Relaxed structures from a DFT study of interstitial N at the (113) twin boundary in C54 TiSi2

They can include metastable forms and reference structures, such as a clean host or a free molecule. Learned potentials proposed many of the starting structures, and made any amorphous part.

A periodic cell (NSi96Ti48), relaxed in r2SCAN with the first 20 atoms held:
145
Lattice="9.5151 0 0 3.6002 7.5218 0 0 0 28.5201" pbc="T T T"
Si 4.846 6.03 0.62
Si 9.604 6.03 0.62
Si 2.332 2.714 0.798
Si 7.089 2.714 0.798
Si 7.17 7.119 0.988
Si 11.927 7.119 0.988
Ti 4.736 3.611 1.325
Ti 9.494 3.611 1.325
Ti 1.089 0.76 1.959
Ti 5.847 0.76 1.959
Si 5.851 3.106 26.731
Si 10.609 3.106 26.731
Si 4.641 5.986 26.879
Si 9.398 5.986 26.879
Ti 3.598 1.864 27.319
Ti 8.355 1.864 27.319
Si 1.187 0.91 28.019
Si 5.945 0.91 28.019
Ti 2.397 4.916 28.019
Ti 7.155 4.916 28.019
Si 2.346 4.867 2.131
Si 7.104 4.867 2.13
Si 3.523 1.893 2.759
Si 8.28 1.892 2.759
Si 4.789 5.922 3.012
Si 9.548 5.921 3.012
Si 5.927 3.07 3.505
Si 10.684 3.07 3.506
Ti 7.136 7.052 3.665
Ti 11.893 7.051 3.666
Ti 3.53 4.157 4.302
Ti 8.287 4.158 4.301
Si 1.122 0.715 4.492
Si 5.88 0.716 4.491
Si 5.926 5.316 5.119
Si 10.683 5.315 5.121
Si 3.568 1.81 5.265
Si 8.327 1.81 5.264
Si 3.594 6.423 5.836
Si 8.353 6.424 5.832
Ti 10.689 2.949 6.045
Ti 5.93 2.951 6.041
Ti 2.346 0.049 6.625
Ti 7.104 0.047 6.621
Si 3.531 4.11 6.845
Si 8.29 4.113 6.841
Si 4.701 1.197 7.41
Si 9.459 1.194 7.413
Si 5.968 5.21 7.607
Si 10.735 5.209 7.612
Si 2.395 2.31 8.173
Si 7.155 2.307 8.159
Ti 3.566 6.364 8.379
Ti 8.325 6.368 8.374
Ti 4.752 3.45 8.989
Ti 9.509 3.448 8.985
Si 7.081 0 9.164
Si 5.915 7.519 9.165
Si 2.343 4.614 9.805
Si 7.106 4.608 9.775
Si 4.776 1.083 9.917
Si 9.542 1.081 9.927
Si 4.794 5.717 10.507
Si 9.56 5.708 10.483
Ti 2.36 2.26 10.712
Ti 7.12 2.26 10.683
Ti 7.137 6.822 11.283
Ti 11.922 6.826 11.304
Si 9.488 3.439 11.554
Si 4.746 3.458 11.568
Si 5.972 0.467 12.049
Si 1.179 0.469 12.1
Si 7.206 4.4 12.349
Si 2.51 4.422 12.441
Si 3.734 1.517 12.616
Si 8.442 1.528 12.615
Ti 4.754 5.647 13.055
Ti 9.469 5.664 13.056
Ti 10.704 2.617 13.746
Si 7.002 6.741 13.72
Si 11.904 6.67 13.737
Ti 5.965 2.556 13.767
N 8.461 6.237 14.676
Si 3.554 1.518 14.885
Si 8.328 1.578 14.878
Si 10.887 4.791 15.032
Si 5.933 4.784 15.091
Si 1.171 0.392 15.226
Si 5.93 0.273 15.262
Ti 8.406 4.089 15.537
Ti 3.644 3.872 15.657
Ti 12.025 6.771 16.202
Ti 7.26 6.748 16.267
Si 10.777 2.646 16.4
Si 6.024 2.651 16.415
Si 4.816 5.625 17.061
Si 9.708 5.586 17.127
Si 3.557 1.607 17.298
Si 8.323 1.582 17.291
Si 2.426 4.456 17.797
Si 7.203 4.452 17.772
Ti 1.224 0.469 17.93
Ti 5.982 0.463 17.939
Ti 4.83 3.363 18.584
Ti 9.591 3.353 18.584
Si 7.237 6.796 18.805
Si 11.995 6.806 18.763
Si 2.432 2.2 19.409
Si 7.192 2.2 19.403
Si 4.796 5.709 19.556
Si 9.54 5.704 19.577
Si 4.768 1.089 20.119
Si 9.53 1.092 20.115
Ti 2.432 4.569 20.333
Ti 7.189 4.562 20.324
Ti 6.014 7.471 20.916
Ti 10.773 7.468 20.908
Si 4.829 3.404 21.125
Si 9.587 3.403 21.127
Si 3.658 6.323 21.7
Si 8.406 6.321 21.711
Si 2.384 2.305 21.899
Si 7.14 2.306 21.897
Si 5.96 5.208 22.449
Si 10.721 5.206 22.453
Ti 4.787 1.151 22.664
Ti 9.547 1.151 22.66
Ti 3.604 4.067 23.264
Ti 8.362 4.066 23.268
Si 10.794 7.515 23.449
Si 6.036 7.514 23.454
Si 6.005 2.902 24.075
Si 10.762 2.902 24.077
Si 3.577 6.434 24.213
Si 8.336 6.432 24.218
Si 3.556 1.798 24.787
Si 8.313 1.8 24.785
Ti 6.004 5.25 24.983
Ti 10.762 5.25 24.983
Ti 1.202 0.698 25.59
Ti 5.962 0.698 25.588
Si 3.617 4.06 25.833
Si 8.374 4.059 25.834
Si 7.155 7.057 26.38
Si 11.913 7.058 26.376

A periodic cell (NSi96Ti48), relaxed in r2SCAN with the first 20 atoms held:
145
Lattice="9.5151 0 0 3.6002 7.5218 0 0 0 28.5201" pbc="T T T"
Si 4.846 6.03 0.62
Si 9.604 6.03 0.62
Si 2.332 2.714 0.798
Si 7.089 2.714 0.798
Si 7.17 7.119 0.988
Si 11.927 7.119 0.988
Ti 4.736 3.611 1.325
Ti 9.494 3.611 1.325
Ti 1.089 0.76 1.959
Ti 5.847 0.76 1.959
Si 5.851 3.106 26.731
Si 10.609 3.106 26.731
Si 4.641 5.986 26.879
Si 9.398 5.986 26.879
Ti 3.598 1.864 27.319
Ti 8.355 1.864 27.319
Si 1.187 0.91 28.019
Si 5.945 0.91 28.019
Ti 2.397 4.916 28.019
Ti 7.155 4.916 28.019
Si 2.335 4.871 2.13
Si 7.094 4.87 2.13
Si 3.517 1.902 2.761
Si 8.274 1.903 2.761
Si 4.77 5.93 3.012
Si 9.527 5.93 3.012
Si 5.91 3.083 3.509
Si 10.667 3.082 3.509
Ti 7.114 7.064 3.663
Ti 11.872 7.065 3.663
Ti 3.507 4.174 4.304
Ti 8.264 4.176 4.307
Si 1.095 0.733 4.492
Si 5.85 0.733 4.491
Si 5.897 5.34 5.124
Si 10.656 5.338 5.12
Si 3.531 1.827 5.265
Si 8.288 1.831 5.267
Si 3.557 6.452 5.837
Si 8.313 6.451 5.84
Ti 5.886 2.977 6.043
Ti 10.647 2.975 6.043
Ti 2.303 0.077 6.635
Ti 7.059 0.077 6.627
Si 3.48 4.144 6.841
Si 8.24 4.141 6.848
Si 4.651 1.231 7.417
Si 9.411 1.233 7.419
Si 5.922 5.243 7.616
Si 10.668 5.241 7.606
Si 2.341 2.346 8.174
Si 7.098 2.347 8.168
Ti 3.506 6.407 8.374
Ti 8.261 6.404 8.385
Ti 4.69 3.49 8.982
Ti 9.446 3.493 9.002
Si 2.261 0.04 9.188
Si 7.002 0.04 9.161
Si 2.284 4.66 9.777
Si 7.034 4.665 9.814
Si 4.708 1.116 9.93
Si 9.462 1.131 9.922
Si 4.713 5.766 10.504
Si 9.469 5.76 10.525
Ti 2.272 2.304 10.691
Ti 7.04 2.309 10.689
Ti 11.819 6.899 11.296
Ti 7.067 6.878 11.368
Si 4.648 3.503 11.524
Si 9.4 3.499 11.588
Si 1.103 0.494 12.112
Si 5.854 0.523 12.086
Si 2.351 4.521 12.303
Si 7.13 4.447 12.43
Si 3.664 1.565 12.588
Si 8.343 1.586 12.621
Ti 4.623 5.662 13.039
Ti 9.385 5.706 13.074
Ti 10.755 2.679 13.742
Si 11.711 6.705 13.723
Ti 5.807 2.647 13.784
Si 6.957 6.633 13.824
N 3.55 2.289 14.165
Si 0.903 0.146 14.722
Si 8.322 1.511 14.909
Si 6.004 4.806 15.04
Si 10.823 4.869 15.004
Si 6.016 0.328 15.342
Si 2.875 1.195 15.356
Ti 3.671 3.742 15.593
Ti 8.428 3.899 15.632
Ti 12.122 6.745 16.209
Ti 7.435 6.609 16.287
Si 6.088 2.59 16.422
Si 10.783 2.786 16.434
Si 4.907 5.561 17.038
Si 9.732 5.568 17.054
Si 8.391 1.563 17.308
Si 3.781 1.438 17.439
Si 2.541 4.423 17.804
Si 7.253 4.395 17.815
Ti 1.299 0.411 17.923
Ti 6.096 0.396 17.999
Ti 4.904 3.323 18.604
Ti 9.666 3.316 18.596
Si 7.315 6.728 18.816
Si 12.079 6.756 18.778
Si 2.494 2.164 19.388
Si 7.264 2.162 19.426
Si 4.859 5.675 19.556
Si 9.615 5.662 19.564
Si 9.607 1.048 20.112
Si 4.831 1.054 20.143
Ti 2.496 4.526 20.339
Ti 7.248 4.525 20.35
Ti 6.076 7.438 20.921
Ti 10.834 7.433 20.913
Si 4.885 3.371 21.144
Si 9.649 3.368 21.139
Si 3.718 6.291 21.707
Si 8.473 6.29 21.714
Si 2.433 2.275 21.905
Si 7.189 2.268 21.913
Si 6.009 5.184 22.461
Si 10.768 5.182 22.456
Ti 4.828 1.125 22.676
Ti 9.589 1.125 22.666
Ti 3.646 4.048 23.273
Ti 8.403 4.045 23.268
Si 6.071 7.496 23.461
Si 10.83 7.49 23.457
Si 6.039 2.89 24.083
Si 10.8 2.888 24.075
Si 3.603 6.415 24.22
Si 8.363 6.412 24.222
Si 3.581 1.787 24.788
Si 8.342 1.785 24.785
Ti 6.023 5.238 24.993
Ti 10.782 5.237 24.992
Ti 1.225 0.689 25.59
Ti 5.984 0.688 25.59
Si 3.63 4.051 25.838
Si 8.388 4.05 25.834
Si 7.166 7.055 26.38
Si 11.924 7.054 26.381

A periodic cell (NSi96Ti48), relaxed in r2SCAN with the first 20 atoms held:
145
Lattice="9.5151 0 0 3.6002 7.5218 0 0 0 28.5201" pbc="T T T"
Si 4.846 6.03 0.62
Si 9.604 6.03 0.62
Si 2.332 2.714 0.798
Si 7.089 2.714 0.798
Si 7.17 7.119 0.988
Si 11.927 7.119 0.988
Ti 4.736 3.611 1.325
Ti 9.494 3.611 1.325
Ti 1.089 0.76 1.959
Ti 5.847 0.76 1.959
Si 5.851 3.106 26.731
Si 10.609 3.106 26.731
Si 4.641 5.986 26.879
Si 9.398 5.986 26.879
Ti 3.598 1.864 27.319
Ti 8.355 1.864 27.319
Si 1.187 0.91 28.019
Si 5.945 0.91 28.019
Ti 2.397 4.916 28.019
Ti 7.155 4.916 28.019
Si 2.353 4.868 2.131
Si 7.109 4.869 2.129
Si 3.527 1.896 2.76
Si 8.284 1.895 2.759
Si 4.797 5.926 3.013
Si 9.555 5.926 3.013
Si 5.932 3.076 3.503
Si 10.69 3.075 3.505
Ti 7.146 7.056 3.664
Ti 11.904 7.056 3.666
Ti 3.54 4.164 4.301
Ti 8.296 4.164 4.298
Si 1.137 0.721 4.491
Si 5.895 0.723 4.489
Si 5.938 5.325 5.121
Si 10.697 5.322 5.12
Si 3.583 1.817 5.263
Si 8.345 1.819 5.263
Si 3.61 6.432 5.836
Si 8.366 6.433 5.83
Ti 5.949 2.959 6.039
Ti 10.709 2.959 6.042
Ti 2.364 0.058 6.623
Ti 7.121 0.059 6.617
Si 3.557 4.118 6.844
Si 8.312 4.123 6.836
Si 4.724 1.206 7.407
Si 9.479 1.207 7.414
Si 5.999 5.222 7.612
Si 10.76 5.223 7.608
Si 2.42 2.322 8.167
Si 7.178 2.323 8.158
Ti 3.598 6.379 8.381
Ti 8.352 6.378 8.37
Ti 4.778 3.459 8.989
Ti 9.535 3.465 8.976
Si 2.351 0.012 9.168
Si 7.105 0.019 9.152
Si 2.39 4.622 9.79
Si 7.138 4.631 9.792
Si 4.798 1.089 9.92
Si 9.582 1.106 9.926
Si 4.84 5.726 10.504
Si 9.598 5.729 10.484
Ti 2.391 2.279 10.703
Ti 7.152 2.285 10.688
Ti 7.177 6.827 11.319
Ti 11.956 6.856 11.26
Si 9.545 3.476 11.532
Si 4.756 3.462 11.576
Si 5.958 0.491 12.044
Si 1.243 0.481 12.106
Si 2.518 4.465 12.415
Si 7.296 4.407 12.457
Si 3.732 1.528 12.616
Si 8.466 1.582 12.618
Ti 4.804 5.649 13.04
Ti 9.612 5.684 13.042
Si 12.184 6.86 13.688
Ti 6 2.559 13.767
Ti 10.729 2.658 13.766
Si 7.248 6.579 13.766
N 10.7 6.439 14.604
Si 3.525 1.463 14.875
Si 8.306 1.585 14.891
Si 6.017 4.792 15.057
Si 5.998 0.314 15.238
Si 1.201 0.364 15.229
Si 10.732 4.744 15.216
Ti 3.617 3.865 15.621
Ti 8.364 3.912 15.647
Ti 7.24 6.751 16.234
Ti 12.009 6.765 16.237
Si 1.243 2.56 16.437
Si 6.026 2.656 16.424
Si 4.821 5.597 17.033
Si 9.516 5.578 17.143
Si 3.554 1.581 17.274
Si 8.3 1.588 17.302
Si 2.395 4.428 17.779
Si 7.163 4.443 17.814
Ti 1.199 0.436 17.935
Ti 5.958 0.449 17.939
Ti 4.798 3.346 18.582
Ti 9.569 3.339 18.6
Si 7.21 6.789 18.771
Si 11.969 6.778 18.783
Si 2.42 2.176 19.4
Si 7.17 2.189 19.409
Si 4.763 5.694 19.544
Si 9.526 5.686 19.587
Si 4.75 1.077 20.113
Si 9.501 1.075 20.117
Ti 2.406 4.547 20.324
Ti 7.165 4.557 20.34
Ti 5.991 7.454 20.909
Ti 10.751 7.459 20.913
Si 4.808 3.393 21.125
Si 9.566 3.386 21.136
Si 3.636 6.307 21.699
Si 8.386 6.315 21.71
Si 2.363 2.293 21.893
Si 7.12 2.295 21.9
Si 10.701 5.198 22.45
Si 5.938 5.199 22.454
Ti 4.772 1.142 22.661
Ti 9.531 1.138 22.663
Ti 3.587 4.058 23.266
Ti 8.343 4.061 23.269
Si 6.024 7.507 23.451
Si 10.781 7.507 23.453
Si 5.989 2.896 24.077
Si 10.749 2.894 24.074
Si 3.567 6.427 24.212
Si 8.326 6.429 24.216
Si 3.543 1.795 24.785
Si 8.301 1.796 24.785
Ti 5.998 5.245 24.983
Ti 10.755 5.244 24.982
Ti 1.193 0.695 25.589
Ti 5.951 0.695 25.591
Si 3.615 4.056 25.834
Si 8.372 4.057 25.834
Si 7.15 7.056 26.377
Si 11.908 7.055 26.377

A periodic cell (NSi96Ti48), relaxed in r2SCAN with the first 20 atoms held:
145
Lattice="9.5151 0 0 3.6002 7.5218 0 0 0 28.5201" pbc="T T T"
Si 4.846 6.03 0.62
Si 9.604 6.03 0.62
Si 2.332 2.714 0.798
Si 7.089 2.714 0.798
Si 7.17 7.119 0.988
Si 11.927 7.119 0.988
Ti 4.736 3.611 1.325
Ti 9.494 3.611 1.325
Ti 1.089 0.76 1.959
Ti 5.847 0.76 1.959
Si 5.851 3.106 26.731
Si 10.609 3.106 26.731
Si 4.641 5.986 26.879
Si 9.398 5.986 26.879
Ti 3.598 1.864 27.319
Ti 8.355 1.864 27.319
Si 1.187 0.91 28.019
Si 5.945 0.91 28.019
Ti 2.397 4.916 28.019
Ti 7.155 4.916 28.019
Si 2.349 4.865 2.129
Si 7.108 4.865 2.129
Si 3.526 1.885 2.755
Si 8.283 1.886 2.755
Si 4.794 5.919 3.01
Si 9.552 5.918 3.01
Si 5.934 3.062 3.5
Si 10.692 3.063 3.5
Ti 7.143 7.044 3.663
Ti 11.9 7.044 3.663
Ti 3.539 4.147 4.291
Ti 8.297 4.148 4.293
Si 1.131 0.708 4.487
Si 5.888 0.706 4.488
Si 5.937 5.301 5.111
Si 10.694 5.301 5.114
Si 3.58 1.799 5.255
Si 8.338 1.798 5.256
Si 3.608 6.408 5.822
Si 8.366 6.406 5.826
Ti 5.944 2.935 6.036
Ti 10.702 2.935 6.035
Ti 2.362 0.031 6.611
Ti 7.12 0.03 6.613
Si 3.545 4.095 6.83
Si 8.307 4.091 6.834
Si 4.718 1.172 7.399
Si 9.478 1.175 7.399
Si 5.993 5.193 7.598
Si 10.752 5.19 7.605
Si 2.416 2.288 8.152
Si 7.176 2.284 8.152
Ti 3.585 6.345 8.358
Ti 8.347 6.342 8.367
Ti 4.776 3.416 8.958
Ti 9.533 3.424 8.976
Si 5.941 7.501 9.152
Si 10.699 7.491 9.159
Si 2.378 4.587 9.778
Si 7.135 4.582 9.77
Si 4.795 1.054 9.91
Si 9.539 1.057 9.902
Si 4.831 5.669 10.444
Si 9.585 5.676 10.487
Ti 2.381 2.232 10.683
Ti 7.136 2.244 10.678
Ti 7.177 6.777 11.291
Ti 11.93 6.786 11.309
Si 4.753 3.401 11.52
Si 9.52 3.413 11.555
Si 1.21 0.425 12.021
Si 5.983 0.426 12.024
Si 2.555 4.351 12.458
Si 7.291 4.371 12.463
Si 3.746 1.467 12.59
Si 8.465 1.49 12.597
Ti 4.826 5.593 12.936
Ti 9.559 5.645 13.012
Ti 5.988 2.5 13.718
Si 7.171 6.567 13.746
Ti 10.698 2.595 13.776
Si 12.066 6.472 13.773
Si 1.147 0.142 14.598
Si 3.431 1.482 14.857
Si 8.379 1.482 14.88
Si 6.026 4.718 14.955
Si 10.747 4.862 15.078
Si 5.957 0.376 15.306
Ti 3.598 3.904 15.506
Ti 8.38 3.908 15.608
Ti 7.155 6.773 16.245
Ti 12.077 6.796 16.284
N 4.78 7.124 16.28
Si 6.009 2.633 16.38
Si 10.778 2.738 16.416
Si 4.887 5.47 16.996
Si 9.555 5.644 17.042
Si 3.549 1.617 17.27
Si 8.269 1.642 17.283
Si 2.443 4.479 17.775
Si 7.153 4.473 17.782
Ti 1.208 0.509 18.031
Ti 5.959 0.479 17.955
Ti 4.82 3.345 18.583
Ti 9.577 3.371 18.587
Si 7.24 6.808 18.79
Si 11.982 6.826 18.799
Si 2.445 2.244 19.428
Si 7.179 2.211 19.413
Si 4.765 5.728 19.526
Si 9.532 5.722 19.549
Si 4.75 1.102 20.127
Si 9.491 1.128 20.163
Ti 2.418 4.593 20.33
Ti 7.171 4.577 20.327
Ti 5.995 7.49 20.915
Ti 10.753 7.481 20.917
Si 4.816 3.419 21.129
Si 9.574 3.431 21.134
Si 3.646 6.337 21.709
Si 8.398 6.33 21.701
Si 2.368 2.323 21.911
Si 7.129 2.316 21.905
Si 5.95 5.221 22.448
Si 10.711 5.222 22.46
Ti 4.778 1.162 22.664
Ti 9.536 1.165 22.681
Ti 3.596 4.079 23.272
Ti 8.35 4.078 23.27
Si 2.429 0.003 23.454
Si 7.185 0.004 23.454
Si 5.994 2.909 24.079
Si 10.752 2.915 24.082
Si 3.569 6.442 24.219
Si 8.327 6.442 24.216
Si 3.548 1.805 24.788
Si 8.303 1.807 24.793
Ti 5.999 5.256 24.981
Ti 10.757 5.258 24.986
Ti 1.196 0.703 25.592
Ti 5.952 0.702 25.591
Si 3.613 4.062 25.837
Si 8.37 4.064 25.837
Si 7.151 7.059 26.38
Si 11.91 7.06 26.381

A periodic cell (NSi96Ti48), relaxed in r2SCAN with the first 20 atoms held:
145
Lattice="9.5151 0 0 3.6002 7.5218 0 0 0 28.5201" pbc="T T T"
Si 4.846 6.03 0.62
Si 9.604 6.03 0.62
Si 2.332 2.714 0.798
Si 7.089 2.714 0.798
Si 7.17 7.119 0.988
Si 11.927 7.119 0.988
Ti 4.736 3.611 1.325
Ti 9.494 3.611 1.325
Ti 1.089 0.76 1.959
Ti 5.847 0.76 1.959
Si 5.851 3.106 26.731
Si 10.609 3.106 26.731
Si 4.641 5.986 26.879
Si 9.398 5.986 26.879
Ti 3.598 1.864 27.319
Ti 8.355 1.864 27.319
Si 1.187 0.91 28.019
Si 5.945 0.91 28.019
Ti 2.397 4.916 28.019
Ti 7.155 4.916 28.019
Si 2.341 4.867 2.131
Si 7.098 4.867 2.131
Si 3.52 1.894 2.76
Si 8.277 1.894 2.76
Si 4.781 5.923 3.013
Si 9.536 5.924 3.011
Si 5.918 3.072 3.509
Si 10.676 3.071 3.508
Ti 7.126 7.053 3.667
Ti 11.885 7.053 3.668
Ti 3.519 4.162 4.303
Ti 8.277 4.162 4.304
Si 1.109 0.718 4.495
Si 5.866 0.72 4.492
Si 5.911 5.32 5.124
Si 10.672 5.319 5.113
Si 3.55 1.812 5.266
Si 8.311 1.814 5.268
Si 3.577 6.429 5.845
Si 8.334 6.43 5.839
Ti 5.91 2.955 6.048
Ti 10.667 2.955 6.045
Ti 2.325 0.053 6.634
Ti 7.083 0.059 6.627
Si 3.51 4.114 6.841
Si 8.261 4.118 6.849
Si 4.682 1.2 7.415
Si 9.43 1.207 7.424
Si 5.949 5.214 7.617
Si 10.68 5.224 7.595
Si 2.376 2.302 8.163
Si 7.127 2.317 8.177
Ti 3.547 6.376 8.39
Ti 8.293 6.372 8.379
Ti 4.72 3.459 8.988
Ti 9.479 3.458 8.997
Si 7.054 0.005 9.167
Si 5.881 7.52 9.187
Si 2.318 4.599 9.685
Si 7.055 4.629 9.803
Si 4.736 1.091 9.922
Si 9.515 1.086 9.943
Si 9.512 5.733 10.503
Si 4.75 5.703 10.56
Ti 2.314 2.258 10.702
Ti 7.072 2.274 10.716
Ti 7.125 6.812 11.312
Ti 11.859 6.847 11.319
Si 4.695 3.423 11.55
Si 9.454 3.48 11.582
Si 1.148 0.425 12.133
Si 5.901 0.483 12.056
Si 2.286 4.457 12.178
Si 7.184 4.403 12.419
Si 3.653 1.491 12.627
Si 8.439 1.571 12.633
Ti 9.378 5.695 13.052
Ti 4.471 5.545 13.173
Ti 1.309 2.624 13.776
Ti 5.953 2.579 13.754
Si 6.915 6.624 13.752
Si 11.639 6.852 13.775
N 2.795 4.158 13.875
Si 3.582 1.395 14.898
Si 8.324 1.519 14.911
Si 10.827 4.931 15.016
Si 6.035 4.787 15.058
Si 1.196 0.38 15.273
Si 5.958 0.362 15.278
Ti 3.645 3.838 15.607
Ti 8.445 3.918 15.59
Ti 7.348 6.713 16.217
Ti 12.106 6.787 16.254
Si 6.086 2.624 16.396
Si 1.312 2.662 16.43
Si 4.884 5.617 17.03
Si 9.665 5.614 17.065
Si 3.602 1.554 17.296
Si 8.372 1.599 17.311
Si 7.236 4.447 17.781
Si 2.463 4.465 17.801
Ti 1.263 0.462 17.947
Ti 6.029 0.461 17.953
Ti 4.871 3.346 18.572
Ti 9.629 3.364 18.585
Si 7.272 6.788 18.766
Si 12.034 6.795 18.79
Si 2.468 2.196 19.403
Si 7.224 2.198 19.413
Si 4.828 5.698 19.542
Si 9.583 5.708 19.556
Si 4.799 1.083 20.115
Si 9.564 1.089 20.121
Ti 2.462 4.561 20.338
Ti 7.216 4.562 20.326
Ti 6.046 7.46 20.908
Ti 10.801 7.467 20.914
Si 4.851 3.402 21.12
Si 9.611 3.404 21.128
Si 3.688 6.319 21.7
Si 8.44 6.315 21.704
Si 2.407 2.296 21.897
Si 7.166 2.3 21.901
Si 5.986 5.201 22.449
Si 10.743 5.204 22.454
Ti 4.807 1.146 22.661
Ti 9.565 1.147 22.665
Ti 3.624 4.063 23.264
Ti 8.382 4.064 23.266
Si 6.05 7.511 23.451
Si 10.808 7.512 23.453
Si 6.02 2.901 24.074
Si 10.779 2.901 24.075
Si 3.59 6.429 24.212
Si 8.348 6.428 24.214
Si 3.569 1.796 24.783
Si 8.327 1.797 24.785
Ti 6.013 5.248 24.984
Ti 10.77 5.248 24.986
Ti 1.214 0.696 25.588
Ti 5.972 0.696 25.589
Si 3.622 4.057 25.833
Si 8.379 4.057 25.833
Si 7.16 7.058 26.376
Si 11.919 7.058 26.377

A periodic cell (NSi96Ti48), relaxed in r2SCAN with the first 20 atoms held:
145
Lattice="9.5151 0 0 3.6002 7.5218 0 0 0 28.5201" pbc="T T T"
Si 4.846 6.03 0.62
Si 9.604 6.03 0.62
Si 2.332 2.714 0.798
Si 7.089 2.714 0.798
Si 7.17 7.119 0.988
Si 11.927 7.119 0.988
Ti 4.736 3.611 1.325
Ti 9.494 3.611 1.325
Ti 1.089 0.76 1.959
Ti 5.847 0.76 1.959
Si 5.851 3.106 26.731
Si 10.609 3.106 26.731
Si 4.641 5.986 26.879
Si 9.398 5.986 26.879
Ti 3.598 1.864 27.319
Ti 8.355 1.864 27.319
Si 1.187 0.91 28.019
Si 5.945 0.91 28.019
Ti 2.397 4.916 28.019
Ti 7.155 4.916 28.019
Si 2.346 4.868 2.128
Si 7.103 4.868 2.126
Si 3.524 1.894 2.756
Si 8.281 1.893 2.755
Si 4.786 5.925 3.009
Si 9.545 5.925 3.009
Si 5.928 3.072 3.499
Si 10.686 3.071 3.501
Ti 7.135 7.055 3.659
Ti 11.893 7.054 3.662
Ti 3.531 4.159 4.293
Ti 8.289 4.159 4.289
Si 1.122 0.718 4.487
Si 5.881 0.72 4.485
Si 5.928 5.318 5.107
Si 10.685 5.315 5.109
Si 3.568 1.814 5.258
Si 8.326 1.814 5.256
Si 3.595 6.425 5.826
Si 8.353 6.428 5.819
Ti 5.931 2.956 6.033
Ti 10.687 2.953 6.037
Ti 2.348 0.05 6.616
Ti 7.107 0.05 6.61
Si 3.53 4.112 6.833
Si 8.284 4.119 6.823
Si 4.705 1.201 7.399
Si 9.461 1.194 7.402
Si 5.965 5.215 7.589
Si 10.732 5.216 7.594
Si 7.158 2.312 8.147
Si 2.4 2.313 8.159
Ti 3.567 6.367 8.365
Ti 8.326 6.372 8.354
Ti 4.75 3.454 8.968
Ti 9.508 3.452 8.953
Si 7.081 0.005 9.149
Si 2.32 0.002 9.154
Si 7.108 4.609 9.745
Si 2.34 4.609 9.782
Si 4.782 1.087 9.905
Si 9.551 1.08 9.914
Si 4.792 5.722 10.488
Si 9.564 5.712 10.456
Ti 2.37 2.247 10.696
Ti 7.122 2.26 10.675
Ti 7.145 6.832 11.299
Ti 11.91 6.833 11.302
Si 4.74 3.445 11.543
Si 9.482 3.423 11.471
Si 5.962 0.484 12.045
Si 1.18 0.469 12.1
Si 2.553 4.4 12.337
Si 7.132 4.434 12.263
Si 3.741 1.516 12.616
Si 8.45 1.531 12.639
Ti 4.757 5.626 13.029
Ti 9.465 5.643 12.997
Ti 5.98 2.587 13.752
Ti 10.695 2.631 13.772
Si 11.931 6.614 13.755
Si 7.062 6.677 13.755
N 9.589 4.247 14.262
Si 3.553 1.45 14.89
Si 8.205 1.416 14.91
Si 6.068 4.799 15.045
Si 1.179 0.382 15.264
Si 5.943 0.375 15.319
Si 10.901 4.82 15.263
Ti 3.658 3.852 15.639
Ti 8.407 3.829 15.715
Ti 12.046 6.748 16.246
Ti 7.304 6.729 16.25
Si 6.022 2.623 16.426
Si 1.347 2.566 16.492
Si 4.881 5.602 17.025
Si 9.603 5.629 17.123
Si 3.588 1.565 17.302
Si 8.35 1.559 17.328
Si 2.477 4.432 17.827
Si 7.18 4.462 17.854
Ti 1.248 0.433 17.963
Ti 5.997 0.464 17.992
Ti 4.848 3.34 18.593
Ti 9.606 3.345 18.6
Si 7.258 6.788 18.798
Si 12.009 6.783 18.792
Si 2.457 2.18 19.424
Si 7.208 2.194 19.429
Si 4.808 5.692 19.558
Si 9.566 5.684 19.596
Si 4.779 1.08 20.145
Si 9.539 1.078 20.131
Ti 2.446 4.551 20.349
Ti 7.203 4.556 20.364
Ti 6.024 7.457 20.923
Ti 10.784 7.458 20.924
Si 4.842 3.394 21.141
Si 9.599 3.389 21.145
Si 3.672 6.312 21.709
Si 8.419 6.319 21.724
Si 2.392 2.291 21.913
Si 7.151 2.292 21.915
Si 5.966 5.201 22.467
Si 10.727 5.199 22.462
Ti 4.796 1.145 22.681
Ti 9.556 1.14 22.675
Ti 3.61 4.061 23.274
Ti 8.367 4.061 23.276
Si 6.044 7.509 23.463
Si 10.802 7.508 23.462
Si 6.009 2.901 24.084
Si 10.766 2.899 24.084
Si 3.583 6.427 24.221
Si 8.342 6.426 24.226
Si 3.558 1.795 24.792
Si 8.317 1.795 24.79
Ti 6.01 5.246 24.993
Ti 10.767 5.245 24.991
Ti 1.205 0.695 25.594
Ti 5.963 0.696 25.593
Si 3.62 4.057 25.838
Si 8.378 4.056 25.839
Si 7.156 7.057 26.386
Si 11.914 7.057 26.382
